Relaxed point defects in SbITe6Mg8 (Pmn21)

Each is one defect in a periodic cell, named by the atoms that it adds and removes. Nearby atoms may have rearranged, and its site needn't be the most stable one. Unless it was free, the lattice is the bulk crystal's, which may come from another functional.

Mg in place of one I atom (I3Mg33Sb4Te24, charge -2, atomic moments summing to 0.2 μB), relaxed in r2SCAN+rVV10:
64
Lattice="-9.1164 0 7.4589 -9.1164 0 -7.4589 0 -15.9562 0" pbc="T T T"
Te -9.075 -6.643 -7.415
Mg -8.888 -1.514 -6.805
Mg -10.944 -2.835 -5.022
Mg -9.075 -14.413 -4.897
Mg -6.818 -10.551 -4.758
Mg -11.41 -10.498 -4.759
Mg -9.079 -6.596 -4.578
Mg -7.923 -2.33 -3.896
Sb -5.142 -1.406 -3.878
Te -11.395 -13.082 -3.814
Te -6.808 -13.133 -3.799
Te -9.104 -9.273 -3.776
Sb -12.977 -1.247 -3.796
Te -11.41 -5.338 -3.735
Te -6.91 -5.166 -3.644
Mg -10.204 -0.568 -2.974
Mg -4.691 -1.624 -1.168
Mg -13.329 -1.476 -1.055
Mg -16.162 -13.319 -1.04
Mg -7.144 -13.32 -1.042
Mg -2.056 -13.308 -1.001
Mg -11.179 -13.237 -1.027
Mg -13.667 -9.262 -0.977
Mg -9.097 -9.291 -0.968
Mg -4.588 -9.322 -1.006
Mg -2.254 -5.355 -0.951
Mg -15.912 -5.333 -0.965
Mg -11.397 -5.262 -0.917
Mg -6.797 -5.207 -0.83
Te -15.824 -2.585 -0.812
Mg -8.731 -1.764 -0.83
Te -2.239 -2.686 -0.353
Sb -9.198 -14.929 -0.224
I -4.585 -14.593 -0.089
Te -15.933 -10.653 -0.107
Te -6.845 -10.687 -0.052
Te -2.288 -10.635 -0.102
Te -9.102 -6.655 -0.058
I -13.65 -14.564 -0.042
Te -11.396 -10.619 -0.046
Te -13.656 -6.653 0.021
Te -4.537 -6.711 -0.046
Te -11.248 -2.747 0.223
Te -6.564 -2.77 0.562
Mg -9.193 -14.634 2.531
Mg -9.149 -6.663 2.726
Mg -4.552 -6.635 2.744
Mg -6.841 -10.688 2.758
Mg -11.435 -10.628 2.765
Mg -13.773 -6.503 2.839
Mg -4.443 -14.646 2.879
Mg -13.753 -14.755 3.047
Mg -11.848 -2.653 2.97
Te -6.841 -13.371 3.594
Te -11.438 -13.287 3.647
I -9.258 -1.299 3.648
Te -9.124 -9.322 3.681
Te -4.594 -9.277 3.677
Te -13.685 -9.209 3.656
Te -11.396 -5.352 3.713
Te -6.856 -5.441 3.703
Mg -6.45 -2.615 3.652
Mg -9.104 -9.26 6.496
Sb -9.104 -14.805 7.319

Mg in place of one I atom (I3Mg33Sb4Te24, charge -4, atomic moments summing to 0.2 μB), relaxed in r2SCAN+rVV10:
64
Lattice="-9.1164 0 7.4589 -9.1164 0 -7.4589 0 -15.9562 0" pbc="T T T"
Te -9.097 -6.652 -7.442
Mg -8.894 -1.432 -6.622
Mg -10.873 -2.89 -4.874
Mg -8.953 -14.659 -4.818
Mg -11.442 -10.481 -4.756
Mg -6.814 -10.544 -4.757
Mg -9.084 -6.576 -4.608
Te -11.348 -13.053 -3.872
Mg -7.981 -2.26 -3.868
Sb -5.156 -1.417 -3.861
Te -6.762 -13.102 -3.8
Te -9.105 -9.261 -3.793
Sb -13.041 -1.302 -3.819
Te -11.461 -5.449 -3.725
Te -6.87 -5.209 -3.743
Mg -10.22 -0.553 -3.089
Mg -4.707 -1.721 -1.161
Mg -11.117 -13.32 -1.108
Mg -13.338 -1.538 -1.098
Mg -7.118 -13.364 -1.049
Mg -16.141 -13.308 -1.043
Mg -2.034 -13.297 -0.997
Mg -13.653 -9.262 -1.009
Mg -9.107 -9.288 -0.984
Mg -4.592 -9.286 -1.017
Mg -15.919 -5.288 -0.921
Mg -11.382 -5.258 -0.925
Mg -2.279 -5.308 -0.933
Mg -6.847 -5.104 -0.935
Mg -8.748 -1.815 -0.936
Te -15.854 -2.572 -0.688
Sb -9.148 -14.958 -0.17
Te -2.253 -2.684 -0.248
I -13.624 -14.56 -0.051
I -4.554 -14.56 -0.079
Te -11.396 -10.662 -0.095
Te -6.843 -10.685 -0.082
Te -15.925 -10.62 -0.114
Te -2.299 -10.603 -0.113
Te -9.087 -6.662 -0.058
Te -4.595 -6.673 -0.078
Te -13.648 -6.667 0.001
Te -11.261 -2.768 0.241
Te -6.613 -2.776 0.586
Mg -9.143 -14.642 2.564
Mg -11.426 -10.666 2.719
Mg -6.842 -10.703 2.728
Mg -9.14 -6.639 2.737
Mg -4.648 -6.588 2.718
Mg -13.733 -6.53 2.819
Mg -4.387 -14.679 2.918
Mg -11.85 -2.6 2.996
Mg -13.737 -14.778 3.066
Te -11.416 -13.287 3.643
Te -6.788 -13.349 3.598
Te -9.129 -9.328 3.646
Te -13.651 -9.233 3.636
Te -4.636 -9.243 3.645
Te -6.902 -5.378 3.743
Te -11.387 -5.343 3.726
Mg -6.549 -2.473 3.706
I -9.335 -1.292 3.701
Mg -9.11 -9.26 6.469
Sb -9.077 -14.749 7.325

Mg in place of one Te atom (I4Mg33Sb4Te23, charge +2), relaxed in r2SCAN+rVV10:
64
Lattice="-9.1164 0 7.4589 -9.1164 0 -7.4589 0 -15.9562 0" pbc="T T T"
Sb -9.192 -14.728 -7.251
Mg -10.898 -15.668 -5.246
Mg -11.33 -10.574 -4.752
Mg -6.453 -2.684 -4.804
Mg -8.951 -6.754 -4.68
Mg -11.423 -3.011 -4.726
Mg -6.758 -10.911 -4.61
Sb -13.281 -1.126 -3.877
Te -6.766 -5.278 -3.774
I -9.022 -1.536 -3.78
Te -11.231 -13.212 -3.717
Te -9.001 -9.431 -3.74
Te -13.606 -9.334 -3.708
Te -4.598 -9.323 -3.747
Te -11.287 -5.525 -3.705
Mg -8.143 -13.567 -3.07
Mg -1.985 -13.254 -1.101
Mg -4.495 -1.54 -1.149
Mg -13.495 -1.432 -1.113
Mg -4.449 -9.267 -0.969
Mg -6.743 -5.376 -0.98
Mg -15.848 -5.324 -0.969
Mg -2.179 -5.344 -0.965
Mg -16.295 -13.255 -0.887
Mg -11.33 -13.169 -0.893
Mg -13.647 -9.288 -0.905
Mg -9.109 -9.29 -0.942
Mg -11.322 -5.375 -0.902
Mg -9.009 -1.401 -0.823
Sb -9.025 -14.626 -0.38
Te -15.823 -2.644 -0.154
I -13.769 -14.539 -0.061
Te -2.23 -10.663 -0.068
Te -15.905 -10.682 0.024
Te -11.369 -10.585 0.037
Te -6.765 -10.515 0.018
Te -13.614 -6.664 0.017
Te -9.021 -6.665 -0.016
Te -18.128 -6.627 -0.009
Te -4.453 -6.65 -0.016
Te -11.295 -2.706 -0.004
Te -6.732 -2.73 -0.031
Te -2.162 -2.672 -0.042
I -4.471 -14.556 0.12
Mg -6.917 -13.172 0.552
Mg -9.396 -14.522 2.451
Mg -6.367 -2.633 2.711
Mg -11.368 -10.53 2.845
Mg -6.865 -10.376 2.816
Mg -13.613 -6.652 2.817
Mg -4.517 -6.703 2.782
Mg -9.059 -6.51 2.778
Mg -11.626 -2.555 2.774
Mg -4.614 -14.42 3.204
Mg -14.259 -14.248 3.168
Te -11.588 -13.224 3.594
Te -7.061 -13.179 3.586
I -8.982 -1.269 3.567
Te -11.355 -5.195 3.701
Te -6.726 -5.232 3.687
Sb -13.689 -0.962 3.656
Te -9.13 -9.145 3.777
Mg -9.059 -9.27 6.58
Mg -9.002 -1.253 6.569

Mg in place of one Te atom (I4Mg33Sb4Te23, charge +4), relaxed in r2SCAN+rVV10:
64
Lattice="-9.1164 0 7.4589 -9.1164 0 -7.4589 0 -15.9562 0" pbc="T T T"
Mg -10.725 -15.609 -5.201
Mg -6.933 -9.859 -5.03
Mg -11.435 -10.636 -4.787
Mg -6.406 -2.643 -4.803
Mg -9.133 -6.589 -4.691
Mg -11.32 -2.935 -4.66
Te -11.255 -13.217 -3.8
Te -9.237 -9.257 -3.791
Te -6.824 -5.263 -3.833
I -8.977 -1.435 -3.683
Te -4.652 -9.353 -3.574
Te -11.389 -5.432 -3.613
Mg -4.663 -11.787 -1.842
Mg -13.481 -1.6 -1.347
Mg -13.688 -9.312 -1.098
Mg -6.864 -5.207 -1.053
Mg -4.355 -1.544 -1.139
Mg -11.222 -13.236 -1.017
Mg -9.201 -9.286 -1.001
Mg -2.168 -5.389 -0.981
Mg -2.067 -13.312 -0.947
Mg -15.87 -5.379 -0.932
Mg -11.372 -5.452 -0.817
Mg -16.349 -13.296 -0.681
Mg -4.695 -8.935 -0.692
Mg -9.145 -1.321 -0.646
I -13.812 -14.619 -0.362
Te -6.875 -10.794 -0.178
Te -16.016 -10.62 -0.168
Te -2.453 -10.623 -0.16
Sb -0.166 -14.965 -0.116
Te -11.465 -10.638 -0.09
Te -8.996 -6.694 -0.06
Te -15.73 -2.717 -0.124
Te -6.743 -2.576 -0.138
I -4.819 -14.388 0.014
Te -18.17 -6.717 -0.023
Te -4.563 -6.383 0.038
Te -11.378 -2.8 0.023
Te -2.136 -2.794 0.003
Te -13.666 -6.796 0.052
Sb -9.727 -14.874 0.639
Mg -7.46 -13.385 0.896
Mg -12.275 -15.267 1.98
Mg -6.303 -2.683 2.592
Mg -11.437 -10.503 2.676
Mg -9.011 -6.526 2.71
Mg -6.894 -10.453 2.754
Mg -13.652 -6.596 2.833
Mg -4.573 -6.58 2.823
Mg -11.712 -2.778 2.828
Mg -4.613 -14.376 3.263
Sb -4.16 -1.09 3.396
Mg -9.435 -14.682 3.589
Te -4.567 -9.28 3.573
Te -9.184 -9.197 3.588
Te -11.339 -5.382 3.708
Te -6.784 -5.202 3.727
I -8.943 -1.591 3.651
Sb -13.601 -0.972 3.67
Te -7.046 -13.13 3.773
Te -11.928 -13.042 3.802
Mg -9.189 -9.261 6.361
Mg -8.965 -1.598 6.502

Mg in place of one Te atom (I4Mg33Sb4Te23, charge -2), relaxed in r2SCAN+rVV10:
64
Lattice="-9.1164 0 7.4589 -9.1164 0 -7.4589 0 -15.9562 0" pbc="T T T"
Sb -9.087 -14.587 -7.394
Mg -8.019 -13.617 -4.935
Mg -7.391 -10.719 -4.812
Mg -11.441 -10.671 -4.665
Mg -9.219 -6.553 -4.683
Mg -11.506 -2.612 -4.623
Mg -6.556 -2.781 -4.547
Te -11.023 -13.255 -3.805
Te -4.808 -9.46 -3.801
Te -9.359 -9.094 -3.68
Te -6.868 -5.43 -3.72
Te -11.478 -5.261 -3.733
I -9.019 -1.465 -3.696
Sb -13.654 -1.258 -3.68
Mg -5.704 -12.547 -3.338
Mg -2.109 -13.29 -1.04
Mg -16.125 -13.226 -1.017
Mg -11.038 -13.238 -1.046
Mg -4.706 -9.406 -0.986
Mg -13.694 -9.254 -0.969
Mg -13.615 -1.481 -0.983
Mg -6.809 -13.131 -0.87
Mg -9.215 -9.298 -0.892
Mg -6.839 -5.372 -0.924
Mg -15.962 -5.33 -0.919
Mg -11.405 -5.302 -0.938
Mg -2.295 -5.329 -0.929
Mg -4.485 -1.493 -0.909
Mg -9.026 -1.24 -0.801
I -13.558 -14.584 -0.19
Te -16 -10.526 -0.172
Sb -8.96 -14.623 0.04
Te -2.399 -10.659 -0.03
Te -11.489 -10.649 0.001
Te -4.555 -6.711 -0.046
Te -0.02 -6.661 -0.016
Te -13.673 -6.637 0.014
Te -9.153 -6.643 0.005
Te -6.812 -2.753 0.033
Te -11.289 -2.691 0.014
Te -2.154 -2.727 0.044
Te -15.898 -2.725 0.089
I -4.388 -14.729 0.226
Te -6.965 -10.464 0.207
Mg -9.185 -14.335 2.737
Mg -14.477 -15.073 2.8
Mg -11.559 -10.743 2.805
Mg -13.712 -6.785 2.819
Mg -9.142 -6.738 2.792
Mg -4.59 -6.649 2.758
Mg -11.48 -2.823 2.788
Mg -6.616 -2.697 2.812
Mg -6.916 -10.561 2.965
Mg -4.293 -14.581 3.133
Te -11.731 -13.392 3.662
Te -6.733 -13.238 3.68
Te -9.307 -9.35 3.742
Te -4.576 -9.261 3.712
Te -11.413 -5.452 3.731
Te -6.891 -5.353 3.729
Sb -13.509 -1.437 3.841
I -9.067 -1.378 3.774
Mg -9.242 -9.311 6.522
Mg -9.01 -1.219 6.779

Mg in place of one Te atom (I4Mg33Sb4Te23, charge -4), relaxed in r2SCAN+rVV10:
64
Lattice="-9.1164 0 7.4589 -9.1164 0 -7.4589 0 -15.9562 0" pbc="T T T"
Sb -9.027 -14.676 -7.147
Mg -11.642 -2.692 -4.808
Mg -11.421 -10.481 -4.651
Mg -9.175 -6.624 -4.709
Mg -6.474 -2.789 -4.685
Mg -8.96 -13.491 -4.49
Mg -6.971 -11.156 -4.411
Mg -4.975 -13.281 -3.954
Mg -6.884 -15.304 -3.859
Te -4.617 -9.329 -3.777
Te -6.823 -5.405 -3.791
Te -11.477 -5.318 -3.81
Te -11.644 -13.06 -3.725
Te -9.146 -9.171 -3.736
I -9.122 -1.789 -3.707
Mg -7.101 -13.014 -1.937
Mg -13.657 -1.472 -1.103
Mg -4.581 -1.363 -1.086
Mg -11.099 -13.295 -1.012
Mg -4.628 -9.403 -0.999
Mg -9.127 -9.347 -0.958
Mg -15.969 -5.362 -0.972
Mg -6.841 -5.352 -0.99
Mg -2.306 -5.359 -1.001
Mg -11.408 -5.329 -1.006
Mg -1.868 -13.293 -0.923
Mg -13.739 -9.367 -0.939
Mg -9.144 -1.231 -0.811
I -13.396 -14.78 -0.21
Sb -8.825 -14.574 -0.208
Te -13.667 -6.662 -0.062
Te -9.136 -6.656 -0.064
Te -4.575 -6.696 -0.061
Te -6.862 -2.728 -0.061
Te -2.279 -2.727 -0.125
Te -15.967 -10.562 0.047
Te -11.424 -10.637 0.005
Te -6.881 -10.639 0.009
Te -2.309 -10.615 -0.007
Te -15.948 -2.75 -0.029
Te -11.371 -2.735 -0.012
I -4.353 -14.674 0.088
Mg -15.759 -13.368 0.974
Mg -8.972 -14.224 2.484
Mg -9.15 -6.679 2.736
Mg -4.638 -6.654 2.743
Mg -6.701 -2.662 2.727
Mg -6.866 -10.74 2.803
Mg -11.415 -10.625 2.826
Mg -13.656 -6.749 2.755
Mg -11.675 -2.65 2.784
Mg -4.715 -14.565 2.935
Sb -4.585 -1.264 3.648
Sb -13.684 -1.032 3.645
Te -9.126 -9.262 3.705
Te -4.648 -9.231 3.707
Te -11.406 -5.316 3.656
Te -6.91 -5.303 3.675
I -9.14 -1.354 3.705
Te -11.255 -13.226 3.751
Te -6.885 -13.232 3.928
Mg -9.089 -9.374 6.517
Mg -9.096 -1.185 6.766
Te -9.147 -6.666 7.399

Mg in place of one Te atom (I4Mg33Sb4Te23, charge +3, atomic moments summing to 0.2 μB), loosely relaxed in r2SCAN+rVV10:
64
Lattice="-9.1164 0 7.4589 -9.1164 0 -7.4589 0 -15.9562 0" pbc="T T T"
Sb -9.077 -14.672 -7.015
Mg -11.3 -15.878 -5.608
Mg -6.769 -10.22 -4.833
Mg -6.513 -2.765 -4.788
Mg -11.338 -10.611 -4.745
Mg -9.015 -6.701 -4.628
Mg -11.498 -3.001 -4.628
Mg -8.529 -14.35 -4.087
Te -11.309 -13.29 -3.812
I -9.049 -1.482 -3.768
Sb -13.396 -1.151 -3.845
Te -9.08 -9.366 -3.685
Te -13.575 -9.33 -3.699
Te -6.78 -5.323 -3.72
Sb -4.604 -1.129 -3.745
Te -11.325 -5.497 -3.634
Mg -4.559 -1.52 -1.074
Mg -13.466 -1.422 -1.074
Mg -16.268 -13.247 -0.963
Mg -11.208 -13.161 -1.002
Mg -1.899 -13.204 -0.967
Mg -13.586 -9.252 -0.916
Mg -9.091 -9.282 -0.869
Mg -4.431 -9.201 -0.922
Mg -6.766 -5.371 -0.928
Mg -15.846 -5.338 -0.936
Mg -2.174 -5.276 -0.898
Mg -11.332 -5.357 -0.835
Mg -8.992 -1.404 -0.761
Sb -8.969 -14.647 -0.469
I -13.718 -14.506 -0.084
Te -15.899 -10.641 -0.086
Te -2.204 -10.612 -0.054
Te -15.783 -2.656 -0.124
Te -11.358 -10.622 0.032
Te -9.041 -6.654 0.029
Te -18.142 -6.585 0.046
Te -4.441 -6.586 0.024
Te -11.284 -2.689 0.039
Te -6.75 -2.748 0.046
I -4.422 -14.565 0.076
Te -6.725 -10.445 0.068
Te -13.614 -6.657 0.073
Te -2.152 -2.522 0.051
Mg -6.924 -13.118 0.367
Mg -9.346 -14.562 2.329
Mg -11.316 -10.601 2.826
Mg -4.527 -6.696 2.814
Mg -9.064 -6.521 2.812
Mg -6.481 -2.665 2.796
Mg -11.58 -2.579 2.813
Mg -6.841 -10.37 2.862
Mg -13.565 -6.592 2.87
Mg -13.87 -14.507 2.965
Mg -4.697 -14.443 3.287
Te -7.095 -13.168 3.583
Te -11.447 -13.276 3.696
Te -13.59 -9.273 3.748
Te -6.743 -5.268 3.737
I -9.002 -1.238 3.696
Te -9.134 -9.156 3.766
Te -11.316 -5.178 3.779
Mg -9.072 -9.195 6.545
Mg -8.909 -1.203 6.692

Mg in place of one Te atom (I4Mg33Sb4Te23, charge +1, atomic moments summing to 0.3 μB), relaxed in r2SCAN+rVV10:
64
Lattice="-9.1164 0 7.4589 -9.1164 0 -7.4589 0 -15.9562 0" pbc="T T T"
Sb -9.157 -14.719 -7.17
Mg -10.903 -15.604 -5.17
Mg -11.43 -3.025 -4.757
Mg -6.443 -2.624 -4.783
Mg -11.274 -10.56 -4.725
Mg -8.916 -6.814 -4.668
Mg -6.576 -11.174 -4.628
Sb -13.288 -1.148 -3.895
Te -8.876 -9.506 -3.776
Te -6.76 -5.251 -3.786
I -9.068 -1.575 -3.766
Te -11.384 -13.192 -3.701
Te -13.581 -9.326 -3.708
Te -11.265 -5.546 -3.723
Mg -8.231 -13.724 -3.195
Mg -4.506 -1.468 -1.19
Mg -13.494 -1.436 -1.132
Mg -1.947 -13.247 -1.041
Mg -9.077 -9.333 -0.987
Mg -4.438 -9.279 -0.989
Mg -6.742 -5.371 -0.992
Mg -15.851 -5.324 -0.966
Mg -2.184 -5.34 -0.98
Mg -16.282 -13.244 -0.883
Mg -11.333 -13.183 -0.891
Mg -13.637 -9.301 -0.907
Mg -11.319 -5.388 -0.915
Mg -9.026 -1.401 -0.798
Sb -9.09 -14.665 -0.294
I -13.764 -14.574 -0.137
Te -15.821 -2.652 -0.138
Te -6.722 -2.722 -0.052
Te -2.188 -2.672 -0.075
Te -15.902 -10.659 -0.01
Te -11.352 -10.587 0.037
Te -2.211 -10.639 -0.045
Te -6.744 -10.519 0.046
Te -13.613 -6.667 0.011
Te -9.014 -6.687 -0.04
Te -4.456 -6.653 -0.025
Te -18.133 -6.621 -0.004
Te -11.308 -2.729 0.001
I -4.479 -14.549 0.13
Mg -6.964 -13.192 0.515
Mg -9.457 -14.547 2.49
Mg -6.38 -2.63 2.698
Mg -6.849 -10.391 2.842
Mg -4.509 -6.706 2.778
Mg -13.6 -6.632 2.82
Mg -9.061 -6.496 2.757
Mg -11.668 -2.491 2.783
Mg -11.359 -10.525 2.858
Mg -14.287 -14.023 3.121
Mg -4.706 -14.436 3.246
Te -7.131 -13.178 3.598
I -8.979 -1.298 3.623
Sb -13.708 -0.83 3.619
Te -11.544 -13.187 3.676
Te -13.693 -9.281 3.7
Te -11.348 -5.157 3.686
Te -6.721 -5.232 3.682
Te -9.117 -9.117 3.763
Mg -9.045 -9.263 6.563
Mg -9.006 -1.239 6.618

Mg in place of one Te atom (I4Mg33Sb4Te23, charge -1, atomic moments summing to 0.3 μB), relaxed in r2SCAN+rVV10:
64
Lattice="-9.1164 0 7.4589 -9.1164 0 -7.4589 0 -15.9562 0" pbc="T T T"
Sb -9.05 -14.618 -7.367
Mg -8.093 -13.584 -4.909
Mg -7.216 -10.688 -4.907
Mg -11.447 -10.671 -4.673
Mg -9.206 -6.62 -4.66
Mg -6.63 -2.776 -4.573
Mg -11.524 -2.652 -4.641
Te -11.015 -13.259 -3.806
Te -4.782 -9.475 -3.769
Te -9.268 -9.208 -3.715
Te -6.881 -5.422 -3.709
Te -11.456 -5.296 -3.721
I -9.062 -1.426 -3.722
Sb -13.662 -1.287 -3.676
Sb -4.538 -1.299 -3.666
Mg -5.551 -12.446 -3.111
Mg -16.141 -13.257 -1.074
Mg -2.086 -13.312 -0.987
Mg -11.025 -13.213 -1.047
Mg -13.699 -9.251 -0.984
Mg -13.632 -1.547 -0.985
Mg -4.514 -1.505 -0.952
Mg -4.711 -9.379 -0.923
Mg -9.22 -9.298 -0.91
Mg -15.976 -5.357 -0.92
Mg -6.849 -5.38 -0.913
Mg -11.415 -5.311 -0.923
Mg -2.29 -5.346 -0.925
Mg -9.046 -1.288 -0.826
Mg -6.786 -13.184 -0.723
I -13.577 -14.588 -0.213
Te -16.009 -10.565 -0.223
Sb -8.988 -14.666 0.012
Te -2.408 -10.681 -0.033
Te -11.499 -10.645 -0.01
Te -13.684 -6.654 0.025
Te -9.161 -6.657 -0.001
Te -4.56 -6.704 -0.029
Te -0.026 -6.682 0.004
Te -6.823 -2.757 0.026
Te -11.307 -2.702 0.041
Te -2.191 -2.73 0.018
Te -15.927 -2.752 0.074
I -4.355 -14.762 0.238
Te -6.982 -10.482 0.201
Mg -14.209 -14.829 2.69
Mg -9.147 -14.405 2.711
Mg -11.52 -10.717 2.782
Mg -13.725 -6.75 2.825
Mg -9.172 -6.691 2.787
Mg -4.594 -6.639 2.774
Mg -11.585 -2.731 2.812
Mg -6.633 -2.708 2.807
Mg -6.93 -10.542 2.961
Mg -4.284 -14.62 3.136
Te -6.728 -13.243 3.634
Te -11.671 -13.365 3.68
Te -9.311 -9.312 3.745
Te -4.573 -9.264 3.703
Te -11.443 -5.384 3.733
Te -6.901 -5.356 3.732
I -9.104 -1.363 3.777
Mg -9.267 -9.308 6.525
Mg -9.032 -1.251 6.777

Mg in place of one Te atom (I4Mg33Sb4Te23, charge -3, atomic moments summing to 0.2 μB), relaxed in r2SCAN+rVV10:
64
Lattice="-9.1164 0 7.4589 -9.1164 0 -7.4589 0 -15.9562 0" pbc="T T T"
Sb -8.92 -14.719 -6.91
Mg -11.668 -2.679 -4.81
Mg -9.175 -6.617 -4.71
Mg -6.423 -2.852 -4.664
Mg -11.444 -10.42 -4.638
Mg -6.906 -11.081 -4.454
Mg -9.019 -13.23 -4.417
Mg -7.179 -15.416 -4.239
Te -6.802 -5.443 -3.769
Te -11.473 -5.301 -3.8
Te -11.722 -13.007 -3.724
Te -4.601 -9.379 -3.742
Te -9.127 -9.177 -3.732
I -9.099 -1.83 -3.687
Mg -7.199 -13.236 -2.027
Mg -13.626 -1.473 -1.097
Mg -4.614 -1.337 -1.12
Mg -11.066 -13.283 -1.039
Mg -13.674 -9.359 -0.98
Mg -4.596 -9.399 -0.956
Mg -15.947 -5.374 -0.967
Mg -6.833 -5.365 -0.965
Mg -11.381 -5.337 -0.986
Mg -2.3 -5.324 -0.998
Mg -9.093 -9.384 -0.946
Mg -1.797 -13.313 -0.767
Mg -9.124 -1.248 -0.783
I -13.364 -14.75 -0.168
Sb -8.841 -14.596 -0.141
Te -6.836 -10.79 -0.111
Te -13.644 -6.682 -0.055
Te -9.118 -6.695 -0.055
Te -2.283 -2.663 -0.138
I -4.392 -14.591 0.024
Te -11.403 -10.665 0.028
Te -2.253 -10.614 0.01
Te -4.555 -6.698 -0.05
Te -15.903 -2.76 -0.009
Te -11.36 -2.733 0.008
Te -6.839 -2.729 -0.044
Te -15.943 -10.462 0.057
Mg -15.714 -13.194 0.749
Mg -9.017 -14.267 2.562
Mg -6.875 -10.783 2.704
Mg -9.157 -6.665 2.745
Mg -13.645 -6.788 2.762
Mg -4.646 -6.624 2.755
Mg -11.727 -2.608 2.801
Mg -6.695 -2.633 2.757
Mg -4.785 -14.532 2.91
Mg -11.407 -10.688 2.857
Mg -14.098 -13.56 3.342
Sb -13.767 -0.936 3.611
Te -9.112 -9.285 3.657
Te -4.7 -9.224 3.672
Te -11.425 -5.299 3.659
Te -6.919 -5.276 3.685
Sb -4.579 -1.206 3.658
I -9.153 -1.293 3.765
Te -11.286 -13.278 3.882
Te -6.932 -13.211 3.984
Mg -9.089 -9.331 6.465
Mg -9.038 -1.206 6.836
Te -9.145 -6.65 7.393

Mg in place of one Sb atom (I4Mg33Sb3Te24, charge +5), relaxed in r2SCAN+rVV10:
64
Lattice="-9.1164 0 7.4589 -9.1164 0 -7.4589 0 -15.9562 0" pbc="T T T"
Mg -11.333 -0.29 -5.273
Mg -12.041 -3.295 -4.905
Mg -6.546 -2.801 -4.889
Mg -9.038 -6.684 -4.704
Mg -11.351 -10.612 -4.646
Mg -6.773 -10.457 -4.532
Te -11.295 -13.467 -4.022
I -9.041 -1.337 -3.853
Te -6.814 -5.32 -3.758
Te -6.679 -13.113 -3.681
Te -13.683 -9.43 -3.651
Te -9.116 -9.281 -3.723
Te -11.388 -5.574 -3.68
Mg -8.88 -14.563 -2.993
Mg -2.951 -12.572 -1.43
Mg -4.503 -1.615 -1.252
Mg -15.645 -12.722 -1.172
Mg -13.681 -1.602 -1.166
Mg -11.295 -13.229 -1.055
Mg -6.908 -5.327 -0.982
Mg -6.931 -13.073 -0.868
Mg -9.096 -9.25 -0.937
Mg -13.647 -9.21 -0.869
Mg -4.508 -9.082 -0.855
Mg -11.299 -5.37 -0.9
Mg -9.106 -1.396 -0.797
Mg -15.637 -5.278 -0.699
Mg -2.447 -5.291 -0.699
Sb -9.097 -14.663 -0.188
I -13.768 -14.566 -0.168
Te -16.084 -2.561 -0.176
Te -11.39 -10.643 -0.128
Te -11.392 -2.712 -0.113
Te -6.795 -2.687 -0.127
I -4.449 -14.562 -0.044
Te -6.754 -10.499 -0.004
Te -2.223 -10.441 0.038
Te -2.092 -2.425 0.015
Te -15.988 -10.411 0.118
Te -9.075 -6.655 0.075
Te -13.487 -6.658 0.197
Te -4.675 -6.524 0.197
Mg -9.185 -14.561 2.588
Mg -11.358 -10.5 2.644
Mg -6.666 -2.674 2.605
Mg -11.587 -2.621 2.644
Mg -6.888 -10.485 2.747
Mg -13.687 -14.615 2.84
Mg -9.068 -6.597 2.847
Mg -4.764 -14.516 2.98
Mg -4.655 -6.786 2.989
Mg -13.551 -6.576 2.995
Te -11.395 -13.194 3.504
Sb -4.477 -1.24 3.549
I -9.073 -1.34 3.618
Sb -13.699 -1.229 3.553
Te -7.015 -13.179 3.667
Te -9.133 -9.219 3.715
Te -13.556 -9.226 3.813
Te -6.873 -5.167 3.9
Te -11.204 -5.092 3.951
Mg -9.047 -3.653 5.674
Mg -9.101 -9.096 6.468
Te -9.069 -6.403 7.404

Mg in place of one Sb atom (I4Mg33Sb3Te24, charge -1), relaxed in r2SCAN+rVV10:
64
Lattice="-9.1164 0 7.4589 -9.1164 0 -7.4589 0 -15.9562 0" pbc="T T T"
Mg -8.443 -14.855 -6.441
Mg -11.288 -10.666 -4.829
Mg -6.784 -2.642 -4.794
Mg -6.718 -10.47 -4.725
Mg -9.125 -6.644 -4.696
Mg -11.799 -2.806 -4.645
Te -11.319 -13.26 -3.81
Te -13.555 -9.326 -3.808
Te -9.07 -9.285 -3.794
Te -6.847 -5.304 -3.796
Te -11.434 -5.412 -3.723
Sb -4.733 -1.209 -3.713
Te -6.498 -12.974 -3.585
Mg -8.82 -14.639 -3.523
I -9.295 -1.789 -3.527
Mg -16.508 -12.998 -1.076
Mg -11.284 -13.21 -1.026
Mg -4.397 -9.458 -0.96
Mg -9.083 -9.318 -0.992
Mg -13.578 -9.155 -1.013
Mg -6.864 -5.422 -0.992
Mg -2.366 -5.436 -0.952
Mg -13.935 -1.45 -0.952
Mg -4.756 -1.508 -1.002
Mg -11.454 -5.298 -0.926
Mg -16.085 -5.148 -0.909
Mg -6.76 -13.196 -0.847
Mg -9.266 -1.473 -0.663
Sb -9.035 -14.709 -0.432
Te -2.15 -10.945 -0.15
Te -15.81 -10.457 -0.056
Te -16.396 -2.462 -0.074
I -4.459 -14.675 0
I -13.715 -14.516 -0.041
Te -11.374 -10.592 -0.041
Te -6.784 -10.562 0.006
Te -4.611 -6.8 -0.034
Te -9.177 -6.681 -0.04
Te -0.05 -6.671 -0.027
Te -13.774 -6.535 -0.029
Te -2.549 -2.866 0.038
Te -6.978 -2.832 0.046
Te -11.62 -2.695 0.077
Mg -9.004 -14.445 2.344
Mg -11.305 -10.633 2.766
Mg -6.775 -10.583 2.791
Mg -9.117 -6.653 2.769
Mg -4.6 -6.687 2.774
Mg -13.647 -6.593 2.771
Mg -6.739 -2.696 2.82
Mg -4.477 -14.67 2.905
Mg -13.581 -14.591 2.922
Mg -11.712 -2.643 2.867
Te -11.209 -13.292 3.578
Te -6.775 -13.247 3.566
I -9.204 -1.267 3.559
Te -9.059 -9.273 3.724
Te -13.533 -9.217 3.698
Te -11.364 -5.289 3.716
Te -6.868 -5.336 3.74
Sb -4.664 -1.258 3.801
Mg -10.311 -13.768 6.312
Mg -9.103 -9.335 6.544
Mg -9.919 -0.795 6.783
